Relaxed structures: P63/mmc NiAs(10-10) on P3121 Te(10-10)

3 cells of NiAs(10-10) on 2 of Te(10-10), with [1-21-3] along [0001]; the film is strained by +2.2% and −3.5% in the plane and +0.8% along its normal. The learned potential PET-MAD placed the film on the substrate, for up to three pairs of terminations. DFT then relaxed up to 6 Å on each side of the interface, with the rest of the substrate held and the rest of the film rigid, and the same atoms of each slab alone.

The strained slab of P63/mmc NiAs(10-10) alone (24 As and 24 Ni atoms), relaxed in r2SCAN+rVV10:
48
Lattice="0 5.9503 0 -8.9331 0 0 0 0 25.6" pbc="T T F"
As -4.083 0.022 7.165
As -1.102 2.003 7.166
As -7.061 3.989 7.165
Ni -1.845 0.064 8.249
Ni -7.798 2.049 8.25
Ni -3.345 1.963 8.248
Ni -0.368 3.946 8.249
Ni -4.822 4.032 8.25
Ni -6.323 5.93 8.248
As -8.551 0.022 9.085
As -5.571 2.005 9.086
As -2.595 3.989 9.087
As -2.594 1.014 10.255
As -8.55 2.998 10.255
As -5.572 4.982 10.255
Ni -4.831 1.021 11.254
Ni -0.358 1.009 11.254
Ni -6.313 2.992 11.254
Ni -1.853 3.004 11.254
Ni -7.809 4.987 11.255
Ni -3.336 4.976 11.254
As -7.061 1.015 12.288
As -4.083 2.998 12.288
As -1.105 4.982 12.288
As -4.084 0.024 13.308
As -1.106 2.007 13.308
As -7.061 3.991 13.308
Ni -6.312 0.019 14.354
Ni -1.853 0.028 14.355
Ni -7.808 2.011 14.355
Ni -3.334 2.002 14.354
Ni -4.83 3.995 14.355
Ni -0.356 3.986 14.354
As -8.55 0.023 15.346
As -5.572 2.006 15.346
As -2.594 3.99 15.346
As -2.592 1.016 16.512
As -8.547 3 16.512
As -5.57 4.983 16.512
Ni -0.367 0.966 17.339
Ni -4.814 1.063 17.337
Ni -6.322 2.95 17.339
Ni -1.836 3.046 17.337
Ni -3.345 4.933 17.339
Ni -7.792 5.03 17.337
As -7.057 1.012 18.412
As -4.079 2.996 18.412
As -1.101 4.979 18.412
